Relaxed structures: P4mm BaTiO3(100) on Pnma SrSnO3(010)

2 cells of BaTiO3(100) on 1 of SrSnO3(010), with [011] along [001]; the film is strained by +1.7% and +0.1% in the plane and −0.2% along its normal. The learned potential PET-MAD placed the film on the substrate, for up to three pairs of terminations. DFT then relaxed up to 6 Å on each side of the interface, with the rest of the substrate held and the rest of the film rigid, and the same atoms of each slab alone.

The interface (10 Ba, 60 O, 10 Sn, 10 Sr and 10 Ti atoms), relaxed in r2SCAN+rVV10:
100
Lattice="5.7181 0 0 0 5.7189 0 0 0 51.2" pbc="T T F"
O 1.213 1.623 6.57
O 1.645 4.479 6.584
Sn 2.814 2.834 6.822
Sn 0.049 5.696 6.826
O 4.166 1.301 7.025
O 4.414 4.16 7.024
Sr 5.685 2.729 8.747
Sr 2.895 5.586 8.747
O 0.363 0.06 8.821
O 2.499 2.912 8.819
O 4.093 1.233 10.541
O 4.484 4.094 10.538
Sn 5.715 0 10.832
Sn 2.863 2.859 10.833
O 1.242 1.615 11.109
O 1.617 4.475 11.109
Sr 2.83 0.148 12.847
O 3.24 2.789 12.847
Sr 0.029 3.007 12.847
O 5.338 5.648 12.847
O 1.242 1.615 14.585
O 1.617 4.475 14.585
Sn 0 0 14.867
Sn 2.859 2.859 14.867
O 4.101 1.244 15.149
O 4.476 4.103 15.149
O 0.38 0.071 16.887
Sr 5.689 2.712 16.887
O 2.479 2.93 16.887
Sr 2.888 5.571 16.887
O 4.101 1.244 18.625
O 4.476 4.103 18.625
Sn 0 0 18.907
Sn 2.859 2.859 18.907
O 1.242 1.615 19.189
O 1.617 4.475 19.189
Sr 2.831 0.15 20.932
O 3.225 2.788 20.92
Sr 0.028 3.011 20.932
O 5.352 5.646 20.921
O 1.21 1.649 22.719
O 1.648 4.509 22.721
Sn 5.703 0.003 22.938
Sn 2.873 2.862 22.936
O 4.052 1.199 23.183
O 4.524 4.058 23.183
O 0.236 0.069 24.966
Sr 5.715 2.721 24.994
O 2.624 2.923 24.965
Sr 2.854 5.583 24.994
O 4.242 1.455 26.76
O 4.329 4.318 26.76
O 1.458 1.438 26.931
Ti 2.823 2.678 26.861
O 1.394 4.291 26.927
Ti 0.018 5.536 26.862
O 2.919 2.843 28.846
Ba 5.676 2.789 28.844
Ba 2.834 5.649 28.846
O 5.695 5.701 28.841
O 1.485 1.425 30.805
O 4.339 1.355 30.833
Ti 2.721 2.816 30.817
O 1.481 4.214 30.809
O 4.343 4.284 30.83
Ti 5.574 5.675 30.822
O 2.898 2.815 32.79
Ba 5.658 2.826 32.794
O 0.039 5.675 32.79
Ba 2.799 5.685 32.794
O 1.488 1.426 34.776
O 4.359 1.355 34.775
Ti 2.708 2.826 34.781
O 1.5 4.214 34.775
O 4.347 4.285 34.776
Ti 5.567 5.685 34.781
O 2.898 2.815 36.758
Ba 5.658 2.826 36.761
O 0.039 5.675 36.758
Ba 2.799 5.685 36.761
O 1.488 1.426 38.744
O 4.359 1.355 38.743
Ti 2.708 2.826 38.749
O 1.5 4.214 38.743
O 4.347 4.285 38.744
Ti 5.567 5.685 38.749
O 2.897 2.818 40.706
Ba 5.66 2.824 40.7
O 0.038 5.677 40.706
Ba 2.801 5.683 40.7
O 1.458 1.417 42.727
O 4.318 1.362 42.727
Ti 2.748 2.822 42.743
O 1.459 4.222 42.727
O 4.318 4.276 42.727
Ti 5.607 5.681 42.743
O 2.899 2.818 44.625
Ba 5.654 2.826 44.57
O 0.04 5.678 44.625
Ba 2.795 5.685 44.57

The strained slab of P4mm BaTiO3(100) alone (10 Ba, 30 O and 10 Ti atoms), relaxed in r2SCAN+rVV10:
50
Lattice="5.7181 0 0 0 5.7189 0 0 0 32" pbc="T T F"
O 4.413 1.348 7.125
O 1.554 1.446 7.124
O 1.553 4.208 7.124
O 4.413 4.305 7.125
Ti 2.715 2.827 7.236
Ti 5.575 5.686 7.236
Ba 5.671 2.827 9.013
Ba 2.812 5.687 9.013
O 2.903 2.827 9.101
O 0.044 5.686 9.101
O 1.489 1.436 11.081
O 4.349 1.359 11.082
Ti 2.704 2.828 11.097
O 1.49 4.218 11.082
O 4.348 4.295 11.081
Ti 5.564 5.687 11.097
O 2.897 2.822 13.05
O 0.038 5.681 13.05
Ba 5.657 2.832 13.053
Ba 2.797 5.692 13.053
O 1.487 1.433 15.036
O 4.358 1.361 15.035
Ti 2.707 2.832 15.041
O 1.499 4.221 15.035
O 4.346 4.292 15.036
Ti 5.566 5.692 15.041
O 2.897 2.822 17.017
Ba 5.657 2.832 17.021
O 0.038 5.681 17.017
Ba 2.797 5.692 17.021
O 1.487 1.433 19.003
O 4.358 1.361 19.003
Ti 2.707 2.832 19.008
O 1.499 4.221 19.003
O 4.346 4.292 19.003
Ti 5.566 5.692 19.008
O 2.896 2.825 20.966
Ba 5.659 2.831 20.959
O 0.037 5.684 20.966
Ba 2.8 5.69 20.959
O 1.457 1.423 22.986
O 4.317 1.369 22.986
Ti 2.747 2.829 23.003
O 1.458 4.228 22.986
O 4.316 4.283 22.986
Ti 5.606 5.688 23.003
Ba 5.653 2.832 24.83
Ba 2.794 5.692 24.83
O 2.898 2.825 24.884
O 0.039 5.684 24.884

The interface (10 Ba, 60 O, 10 Sn, 10 Sr and 10 Ti atoms), relaxed in r2SCAN+rVV10:
100
Lattice="5.7181 0 0 0 5.7189 0 0 0 51.2" pbc="T T F"
O 0.296 0.087 6.565
O 2.564 2.946 6.566
Sr 0.093 2.667 6.74
Sr 2.773 5.524 6.741
O 4.036 1.17 8.365
O 4.541 4.031 8.361
Sn 2.87 2.846 8.579
Sn 5.71 5.705 8.578
O 1.186 1.665 8.858
O 1.673 4.523 8.856
Sr 2.837 0.162 10.636
O 3.232 2.777 10.608
Sr 0.024 3.024 10.635
O 5.347 5.635 10.607
O 1.242 1.615 12.347
O 1.617 4.475 12.347
Sn 0 0 12.629
Sn 2.859 2.859 12.629
O 4.101 1.244 12.911
O 4.476 4.103 12.911
O 0.38 0.071 14.65
Sr 5.689 2.712 14.65
O 2.479 2.93 14.65
Sr 2.888 5.571 14.65
O 4.101 1.244 16.388
O 4.476 4.103 16.388
Sn 0 0 16.67
Sn 2.859 2.859 16.67
O 1.242 1.615 16.952
O 1.617 4.475 16.952
Sr 2.83 0.148 18.69
O 3.24 2.789 18.69
Sr 0.029 3.007 18.69
O 5.338 5.648 18.69
O 1.227 1.63 20.446
O 1.632 4.491 20.45
Sn 5.709 0.002 20.705
Sn 2.868 2.861 20.705
O 4.08 1.222 20.971
O 4.497 4.081 20.974
O 0.318 0.054 22.717
Sr 5.714 2.743 22.744
O 2.541 2.902 22.718
Sr 2.863 5.603 22.743
O 4.183 1.308 24.561
O 4.391 4.168 24.553
Sn 2.845 2.839 24.743
Sn 0.01 5.698 24.741
O 1.32 1.523 24.882
O 1.536 4.378 24.871
Ba 2.822 0.008 26.828
O 2.972 2.854 26.843
Ba 5.697 2.865 26.827
O 5.649 5.707 26.839
O 4.347 1.401 28.832
O 1.49 1.462 28.776
Ti 2.732 2.859 28.802
O 1.482 4.249 28.777
O 4.333 4.328 28.836
Ti 5.566 5.718 28.806
Ba 2.795 0.001 30.775
O 2.885 2.856 30.776
Ba 5.662 2.861 30.778
O 0.048 5.716 30.782
Ti 5.564 0.005 32.756
O 4.356 1.393 32.751
O 1.485 1.465 32.751
Ti 2.705 2.864 32.756
O 1.497 4.253 32.751
O 4.344 4.324 32.751
Ba 2.795 0.005 34.737
O 2.894 2.854 34.733
Ba 5.654 2.864 34.737
O 0.035 5.713 34.733
Ti 5.564 0.005 36.724
O 4.356 1.393 36.718
O 1.485 1.465 36.719
Ti 2.705 2.864 36.724
O 1.497 4.253 36.718
O 4.344 4.324 36.719
Ba 2.795 0.005 38.704
O 2.894 2.854 38.701
Ba 5.654 2.864 38.704
O 0.035 5.713 38.701
Ti 5.563 0 40.659
O 4.348 1.389 40.672
O 1.49 1.472 40.673
Ti 2.704 2.86 40.659
O 1.489 4.248 40.672
O 4.349 4.331 40.673
O 0.039 0 42.648
O 2.898 2.86 42.648
Ba 2.805 0.001 42.736
Ba 5.664 2.86 42.736
Ti 5.568 0.001 44.52
Ti 2.709 2.861 44.52
O 4.407 1.38 44.637
O 1.548 1.484 44.637
O 1.548 4.24 44.637
O 4.407 4.343 44.637

The strained slab of P4mm BaTiO3(100) alone (10 Ba, 30 O and 10 Ti atoms), relaxed in r2SCAN+rVV10:
50
Lattice="5.7181 0 0 0 5.7189 0 0 0 32" pbc="T T F"
O 2.897 2.858 7.116
O 0.038 5.718 7.116
Ba 2.795 0.001 7.173
Ba 5.654 2.861 7.173
Ti 5.604 0.002 9.002
O 4.32 1.404 9.019
O 1.46 1.454 9.019
Ti 2.744 2.861 9.002
O 1.459 4.262 9.019
O 4.317 4.316 9.018
Ba 2.801 0.003 11.044
O 2.894 2.858 11.03
Ba 5.659 2.864 11.044
O 0.035 5.716 11.03
Ti 5.564 0.006 13
O 4.356 1.394 12.994
O 1.485 1.466 12.995
Ti 2.705 2.865 13
O 1.497 4.254 12.994
O 4.344 4.325 12.995
Ba 2.795 0.006 14.98
O 2.894 2.855 14.977
Ba 5.654 2.865 14.98
O 0.035 5.715 14.977
Ti 5.564 0.006 16.968
O 4.356 1.394 16.962
O 1.485 1.466 16.963
Ti 2.705 2.865 16.968
O 1.497 4.254 16.962
O 4.344 4.325 16.963
Ba 2.795 0.006 18.948
O 2.894 2.855 18.945
Ba 5.654 2.865 18.948
O 0.035 5.715 18.945
Ti 5.563 0.001 20.903
O 4.348 1.39 20.916
O 1.49 1.473 20.916
Ti 2.704 2.861 20.903
O 1.489 4.249 20.916
O 4.349 4.332 20.916
O 0.039 0.001 22.891
O 2.898 2.861 22.891
Ba 2.805 0.002 22.979
Ba 5.664 2.861 22.979
Ti 5.568 0.002 24.764
Ti 2.709 2.862 24.764
O 4.407 1.381 24.881
O 1.548 1.485 24.881
O 1.548 4.241 24.881
O 4.407 4.345 24.881

The interface (10 Ba, 60 O, 10 Sn, 10 Sr and 10 Ti atoms), relaxed in r2SCAN+rVV10:
100
Lattice="5.7181 0 0 0 5.7189 0 0 0 51.2" pbc="T T F"
O 0.296 0.087 6.503
O 2.564 2.946 6.503
Sr 0.093 2.667 6.678
Sr 2.773 5.524 6.678
O 4.036 1.17 8.303
O 4.541 4.031 8.299
Sn 2.87 2.846 8.517
Sn 5.71 5.705 8.515
O 1.186 1.665 8.795
O 1.673 4.523 8.794
O 3.232 2.777 10.545
O 5.347 5.635 10.545
Sr 2.837 0.162 10.573
Sr 0.024 3.024 10.573
O 1.242 1.615 12.285
O 1.617 4.475 12.285
Sn 0 0 12.567
Sn 2.859 2.859 12.567
O 4.101 1.244 12.849
O 4.476 4.103 12.849
O 0.38 0.071 14.587
Sr 5.689 2.712 14.587
O 2.479 2.93 14.587
Sr 2.888 5.571 14.587
O 4.101 1.244 16.325
O 4.476 4.103 16.325
Sn 0 0 16.607
Sn 2.859 2.859 16.607
O 1.242 1.615 16.889
O 1.617 4.475 16.889
Sr 2.83 0.148 18.628
O 3.24 2.789 18.628
Sr 0.029 3.007 18.628
O 5.338 5.648 18.628
O 1.212 1.645 20.385
O 1.632 4.493 20.432
Sn 5.699 0.011 20.642
Sn 2.874 2.854 20.642
O 4.043 1.185 20.833
O 4.499 4.079 20.958
O 0.284 0.15 22.657
Sr 0.029 2.76 22.706
O 2.597 2.772 22.658
Sr 2.839 5.646 22.698
O 4.267 1.399 24.329
O 1.374 4.231 24.457
Sn 2.838 2.806 24.678
Sn 0.004 5.679 24.676
O 4.199 4.323 24.923
O 1.372 1.433 25.04
O 5.574 0.077 26.8
O 2.751 2.928 26.802
Ti 1.131 1.667 26.992
Ti 3.994 4.522 26.977
O 2.762 0.026 27.084
O 5.62 2.902 27.079
O 1.307 1.526 28.921
Ba 4.067 1.572 28.877
Ba 1.208 4.434 28.876
O 4.163 4.385 28.91
O 2.752 0.078 30.899
O 5.605 0.152 30.878
Ti 1.116 1.553 30.898
O 5.61 2.938 30.899
O 2.746 3.013 30.878
Ti 3.976 4.412 30.894
O 1.303 1.541 32.86
Ba 4.063 1.551 32.864
Ba 1.204 4.411 32.864
O 4.162 4.4 32.86
O 2.765 0.08 34.846
O 5.612 0.152 34.846
O 5.624 2.94 34.846
O 2.753 3.011 34.846
Ti 1.114 1.551 34.851
Ti 3.973 4.411 34.851
O 1.303 1.541 36.828
Ba 4.063 1.551 36.831
Ba 1.204 4.411 36.831
O 4.162 4.4 36.828
O 2.765 0.08 38.813
O 5.612 0.152 38.814
Ti 1.114 1.551 38.819
O 5.624 2.94 38.813
O 2.753 3.011 38.814
Ti 3.973 4.411 38.819
O 1.303 1.544 40.776
Ba 4.066 1.55 40.77
Ba 1.207 4.409 40.77
O 4.162 4.403 40.776
O 2.724 0.088 42.797
O 5.582 0.142 42.797
Ti 1.154 1.547 42.813
O 5.583 2.947 42.797
O 2.723 3.002 42.797
Ti 4.013 4.407 42.813
Ba 4.06 1.551 44.64
Ba 1.201 4.411 44.64
O 1.305 1.544 44.695
O 4.164 4.403 44.695
